Relaxed structures: P4mm BaTiO3(100) on P63/mmc InSe(0001)

5 cells of BaTiO3(100) on 6 of InSe(0001), with [010] along [11-20]; the film is strained by +3.6% and +1.2% in the plane and −1.3% along its normal. The learned potential PET-MAD placed the film on the substrate, for up to three pairs of terminations. DFT then relaxed up to 6 Å on each side of the interface, with the rest of the substrate held and the rest of the film rigid, and the same atoms of each slab alone.

The interface (25 Ba, 36 In, 75 O, 36 Se and 25 Ti atoms), relaxed in r2SCAN+rVV10:
197
Lattice="4.0256 0 0 0 20.9178 0 0 0 57.6" pbc="T T F"
Se 0.006 2.33 7.22
Se 2.019 5.816 7.22
Se 0.006 9.303 7.22
Se 2.019 12.789 7.22
Se 0.006 16.275 7.22
Se 2.019 19.762 7.22
In 2.019 1.17 8.49
In 0.006 4.656 8.49
In 2.019 8.142 8.49
In 0.006 11.629 8.49
In 2.019 15.115 8.49
In 0.006 18.601 8.49
In 2.013 1.162 11.287
In 0 4.648 11.287
In 2.013 8.135 11.287
In 0 11.621 11.287
In 2.013 15.107 11.287
In 0 18.594 11.287
Se 0 2.324 12.555
Se 2.013 5.811 12.555
Se 0 9.297 12.555
Se 2.013 12.783 12.555
Se 0 16.269 12.555
Se 2.013 19.756 12.555
Se 2.013 1.162 15.684
Se 0 4.648 15.684
Se 2.013 8.135 15.684
Se 0 11.621 15.684
Se 2.013 15.107 15.684
Se 0 18.594 15.684
In 0 2.324 16.952
In 2.013 5.811 16.952
In 0 9.297 16.952
In 2.013 12.783 16.952
In 0 16.269 16.952
In 2.013 19.756 16.952
In 0 2.324 19.743
In 2.013 5.811 19.743
In 0 9.297 19.743
In 2.013 12.783 19.743
In 0 16.269 19.743
In 2.013 19.756 19.743
Se 2.013 1.162 21.01
Se 0 4.648 21.01
Se 2.013 8.135 21.01
Se 0 11.621 21.01
Se 2.013 15.107 21.01
Se 0 18.594 21.01
Se 0 2.324 24.14
Se 2.013 5.811 24.14
Se 0 9.297 24.14
Se 2.013 12.783 24.14
Se 0 16.269 24.14
Se 2.013 19.756 24.14
In 2.013 1.169 25.396
In 0 4.654 25.403
In 2.012 8.138 25.4
In 0 11.62 25.407
In 2.013 15.103 25.398
In 0 18.587 25.394
In 2.019 1.201 28.185
In 4.025 4.655 28.19
In 2.015 8.171 28.184
In 4.025 11.602 28.197
In 2.018 15.095 28.187
In 4.023 18.545 28.176
Se 2.012 5.822 29.438
Se 2.01 19.757 29.384
Se 0.007 2.341 29.491
Se 0 9.294 29.511
Se 2.013 12.774 29.467
Se 0.005 16.25 29.495
O 0.075 13.472 32.746
O 0.078 0.917 32.757
Ba 2.145 2.847 32.79
O 0.075 5.104 32.751
Ba 2.148 7.033 32.813
O 0.074 9.29 32.764
Ba 2.146 11.214 32.805
Ba 2.141 15.39 32.785
O 0.08 17.661 32.761
Ba 2.145 19.587 32.84
Ti 0.161 0.723 34.621
O 0.106 3.04 34.628
Ti 0.162 4.895 34.612
O 2.085 5.046 34.645
O 0.107 7.225 34.638
Ti 0.165 9.081 34.628
O 0.106 11.412 34.631
Ti 0.159 13.269 34.61
O 2.085 13.415 34.64
O 0.105 15.581 34.627
Ti 0.156 17.435 34.618
O 2.087 0.874 34.651
O 2.083 9.231 34.655
O 2.088 17.581 34.655
O 0.109 19.784 34.65
O 0.077 0.917 36.64
Ba 2.142 2.876 36.642
O 0.077 5.092 36.636
Ba 2.143 7.052 36.644
O 0.075 9.28 36.638
Ba 2.142 11.246 36.642
O 0.077 13.46 36.634
Ba 2.141 15.423 36.641
O 0.078 17.639 36.637
Ba 2.142 19.606 36.644
Ti 0.174 0.7 38.576
O 2.072 0.883 38.578
O 0.105 3.077 38.578
Ti 0.174 4.884 38.576
O 2.072 5.067 38.578
O 0.105 7.26 38.578
Ti 0.174 9.068 38.576
O 2.072 9.251 38.578
O 0.105 11.444 38.578
Ti 0.174 13.251 38.576
O 2.072 13.434 38.578
O 0.105 15.628 38.578
Ti 0.174 17.435 38.576
O 2.072 17.618 38.578
O 0.105 19.811 38.578
O 0.081 0.913 40.543
Ba 2.143 2.856 40.539
O 0.081 5.097 40.543
Ba 2.143 7.039 40.539
O 0.081 9.28 40.543
Ba 2.143 11.223 40.539
O 0.081 13.464 40.543
Ba 2.143 15.406 40.539
O 0.081 17.647 40.543
Ba 2.143 19.59 40.539
Ti 0.174 0.7 42.502
O 2.072 0.883 42.504
O 0.105 3.077 42.503
Ti 0.174 4.884 42.502
O 2.072 5.067 42.504
O 0.105 7.26 42.503
Ti 0.174 9.068 42.502
O 2.072 9.251 42.504
O 0.105 11.444 42.503
Ti 0.174 13.251 42.502
O 2.072 13.434 42.504
O 0.105 15.628 42.503
Ti 0.174 17.435 42.502
O 2.072 17.618 42.504
O 0.105 19.811 42.503
O 0.081 0.913 44.468
Ba 2.143 2.856 44.465
O 0.081 5.097 44.468
Ba 2.143 7.039 44.465
O 0.081 9.28 44.468
Ba 2.143 11.223 44.465
O 0.081 13.464 44.468
Ba 2.143 15.406 44.465
O 0.081 17.647 44.468
Ba 2.143 19.59 44.465
Ti 0.198 0.693 46.403
O 2.055 0.878 46.423
O 0.102 3.074 46.417
Ti 0.198 4.876 46.403
O 2.055 5.062 46.423
O 0.102 7.258 46.417
Ti 0.198 9.06 46.403
O 2.055 9.245 46.423
O 0.102 11.441 46.417
Ti 0.198 13.243 46.403
O 2.055 13.429 46.423
O 0.102 15.625 46.417
Ti 0.198 17.427 46.403
O 2.055 17.612 46.423
O 0.102 19.808 46.417
O 0.071 0.905 48.38
O 0.071 5.088 48.38
O 0.071 9.272 48.38
O 0.071 13.455 48.38
O 0.071 17.639 48.38
Ba 2.148 2.88 48.479
Ba 2.148 7.064 48.479
Ba 2.148 11.247 48.479
Ba 2.148 15.431 48.479
Ba 2.148 19.614 48.479
Ti 0.194 0.708 50.235
Ti 0.194 4.892 50.235
Ti 0.194 9.075 50.235
Ti 0.194 13.259 50.235
Ti 0.194 17.443 50.235
O 0.076 3.129 50.324
O 0.076 7.312 50.324
O 0.076 11.496 50.324
O 0.076 15.68 50.324
O 0.076 19.863 50.324
O 2.013 0.922 50.374
O 2.013 5.106 50.374
O 2.013 9.289 50.374
O 2.013 13.473 50.374
O 2.013 17.656 50.374

The strained slab of P4mm BaTiO3(100) alone (25 Ba, 75 O and 25 Ti atoms), relaxed in r2SCAN+rVV10:
125
Lattice="4.0256 0 0 0 20.9178 0 0 0 30.72" pbc="T T F"
O 0.08 0.928 6.545
O 0.076 5.112 6.545
O 0.077 9.295 6.545
O 0.076 13.479 6.545
O 0.075 17.663 6.546
Ba 2.144 2.848 6.614
Ba 2.144 7.032 6.614
Ba 2.144 11.216 6.614
Ba 2.145 15.399 6.614
Ba 2.142 19.583 6.614
Ti 0.155 0.718 8.414
O 2.089 0.866 8.44
O 0.107 3.045 8.426
Ti 0.16 4.902 8.414
O 2.085 5.05 8.44
O 0.106 7.229 8.427
Ti 0.159 9.085 8.414
O 2.086 9.234 8.44
O 0.106 11.412 8.427
Ti 0.16 13.269 8.414
O 2.085 13.417 8.44
O 0.106 15.596 8.427
Ti 0.16 17.452 8.415
O 2.084 17.601 8.44
O 0.106 19.78 8.427
O 0.078 0.914 10.423
Ba 2.141 2.877 10.445
O 0.077 5.097 10.423
Ba 2.141 7.061 10.445
O 0.077 9.281 10.423
Ba 2.141 11.245 10.445
O 0.077 13.465 10.423
Ba 2.141 15.428 10.445
O 0.076 17.648 10.423
Ba 2.141 19.612 10.445
Ti 0.173 0.705 12.373
O 2.072 0.888 12.374
O 0.104 3.081 12.374
Ti 0.173 4.888 12.373
O 2.072 5.071 12.374
O 0.104 7.265 12.374
Ti 0.173 9.072 12.373
O 2.072 9.255 12.374
O 0.104 11.448 12.374
Ti 0.173 13.255 12.373
O 2.072 13.438 12.374
O 0.104 15.632 12.374
Ti 0.173 17.439 12.373
O 2.072 17.622 12.374
O 0.104 19.815 12.374
O 0.08 0.917 14.339
Ba 2.142 2.86 14.336
O 0.08 5.101 14.339
Ba 2.142 7.043 14.336
O 0.08 9.284 14.339
Ba 2.142 11.227 14.336
O 0.08 13.468 14.339
Ba 2.142 15.41 14.336
O 0.08 17.651 14.339
Ba 2.142 19.594 14.336
Ti 0.173 0.705 16.298
O 2.072 0.888 16.3
O 0.104 3.081 16.3
Ti 0.173 4.888 16.298
O 2.072 5.071 16.3
O 0.104 7.265 16.3
Ti 0.173 9.072 16.298
O 2.072 9.255 16.3
O 0.104 11.448 16.3
Ti 0.173 13.255 16.298
O 2.072 13.438 16.3
O 0.104 15.632 16.3
Ti 0.173 17.439 16.298
O 2.072 17.622 16.3
O 0.104 19.815 16.3
O 0.08 0.917 18.265
Ba 2.142 2.86 18.262
O 0.08 5.101 18.265
Ba 2.142 7.043 18.262
O 0.08 9.284 18.265
Ba 2.142 11.227 18.262
O 0.08 13.468 18.265
Ba 2.142 15.41 18.262
O 0.08 17.651 18.265
Ba 2.142 19.594 18.262
Ti 0.197 0.697 20.199
O 2.055 0.882 20.219
O 0.101 3.078 20.213
Ti 0.197 4.88 20.199
O 2.055 5.066 20.219
O 0.101 7.262 20.213
Ti 0.197 9.064 20.199
O 2.055 9.249 20.219
O 0.101 11.446 20.213
Ti 0.197 13.248 20.199
O 2.055 13.433 20.219
O 0.101 15.629 20.213
Ti 0.197 17.431 20.199
O 2.055 17.617 20.219
O 0.101 19.813 20.213
O 0.07 0.909 22.177
O 0.07 5.093 22.177
O 0.07 9.276 22.177
O 0.07 13.46 22.177
O 0.07 17.643 22.177
Ba 2.148 2.884 22.275
Ba 2.148 7.068 22.275
Ba 2.148 11.251 22.275
Ba 2.148 15.435 22.275
Ba 2.148 19.619 22.275
Ti 0.194 0.713 24.031
Ti 0.194 4.896 24.031
Ti 0.194 9.08 24.031
Ti 0.194 13.263 24.031
Ti 0.194 17.447 24.031
O 0.075 3.133 24.12
O 0.075 7.317 24.12
O 0.075 11.5 24.12
O 0.075 15.684 24.12
O 0.075 19.867 24.12
O 2.012 0.926 24.17
O 2.012 5.11 24.17
O 2.012 9.293 24.17
O 2.012 13.477 24.17
O 2.012 17.661 24.17

The strained slab of P4mm BaTiO3(100) alone (25 Ba, 75 O and 25 Ti atoms), relaxed in r2SCAN+rVV10:
125
Lattice="4.0256 0 0 0 20.9178 0 0 0 30.72" pbc="T T F"
O 2.161 1.101 6.576
O 0.22 3.306 6.62
O 2.163 5.283 6.578
O 0.219 7.486 6.62
O 2.158 9.464 6.57
O 0.22 11.677 6.619
O 2.161 13.651 6.581
O 0.218 15.85 6.619
O 2.158 17.829 6.568
O 0.22 20.043 6.617
Ti 0.339 0.89 6.705
Ti 0.337 5.071 6.705
Ti 0.339 9.252 6.703
Ti 0.339 13.442 6.707
Ti 0.339 17.615 6.702
Ba 2.291 3.062 8.459
Ba 2.29 7.242 8.458
Ba 2.29 11.427 8.452
Ba 2.29 15.611 8.463
Ba 2.29 19.794 8.451
O 0.216 1.082 8.555
O 0.217 5.264 8.557
O 0.216 9.448 8.552
O 0.217 13.633 8.558
O 0.216 17.812 8.55
Ti 0.345 0.865 10.533
O 2.208 1.046 10.515
O 0.25 3.242 10.519
Ti 0.345 5.051 10.534
O 2.208 5.231 10.514
O 0.25 7.428 10.518
Ti 0.346 9.236 10.532
O 2.207 9.417 10.513
O 0.25 11.607 10.517
Ti 0.345 13.414 10.533
O 2.208 13.597 10.516
O 0.25 15.797 10.519
Ti 0.346 17.605 10.532
O 2.208 17.785 10.512
O 0.249 19.975 10.516
O 0.229 1.086 12.469
Ba 2.291 3.029 12.466
O 0.229 5.27 12.469
Ba 2.291 7.212 12.466
O 0.229 9.453 12.469
Ba 2.291 11.396 12.466
O 0.229 13.637 12.469
Ba 2.291 15.579 12.466
O 0.229 17.82 12.469
Ba 2.291 19.763 12.466
Ti 0.322 0.874 14.429
O 2.22 1.057 14.431
O 0.252 3.25 14.43
Ti 0.322 5.057 14.429
O 2.22 5.24 14.431
O 0.252 7.434 14.43
Ti 0.322 9.241 14.429
O 2.22 9.424 14.431
O 0.252 11.617 14.43
Ti 0.322 13.424 14.429
O 2.22 13.607 14.431
O 0.252 15.801 14.43
Ti 0.322 17.608 14.429
O 2.22 17.791 14.431
O 0.252 19.984 14.43
O 0.229 1.086 16.395
Ba 2.291 3.029 16.392
O 0.229 5.27 16.395
Ba 2.291 7.212 16.392
O 0.229 9.453 16.395
Ba 2.291 11.396 16.392
O 0.229 13.637 16.395
Ba 2.291 15.579 16.392
O 0.229 17.82 16.395
Ba 2.291 19.763 16.392
Ti 0.322 0.874 18.355
O 2.22 1.057 18.356
O 0.252 3.25 18.356
Ti 0.322 5.057 18.355
O 2.22 5.24 18.356
O 0.252 7.434 18.356
Ti 0.322 9.241 18.355
O 2.22 9.424 18.356
O 0.252 11.617 18.356
Ti 0.322 13.424 18.355
O 2.22 13.607 18.356
O 0.252 15.801 18.356
Ti 0.322 17.608 18.355
O 2.22 17.791 18.356
O 0.252 19.984 18.356
O 0.222 1.086 20.3
Ba 2.294 3.042 20.287
O 0.222 5.269 20.3
Ba 2.294 7.226 20.287
O 0.222 9.453 20.3
Ba 2.294 11.409 20.287
O 0.222 13.636 20.3
Ba 2.294 15.593 20.287
O 0.222 17.82 20.3
Ba 2.294 19.777 20.287
Ti 0.314 0.887 22.313
O 2.23 1.036 22.288
O 0.255 3.213 22.305
Ti 0.314 5.07 22.313
O 2.23 5.219 22.288
O 0.255 7.397 22.305
Ti 0.314 9.254 22.313
O 2.23 9.403 22.288
O 0.255 11.581 22.305
Ti 0.314 13.437 22.313
O 2.23 13.586 22.288
O 0.255 15.764 22.305
Ti 0.314 17.621 22.313
O 2.23 17.77 22.288
O 0.255 19.948 22.305
Ba 2.302 3.01 24.115
Ba 2.302 7.194 24.115
Ba 2.302 11.377 24.115
Ba 2.302 15.561 24.115
Ba 2.302 19.745 24.115
O 0.218 1.106 24.18
O 0.218 5.289 24.18
O 0.218 9.473 24.18
O 0.218 13.656 24.18
O 0.218 17.84 24.18
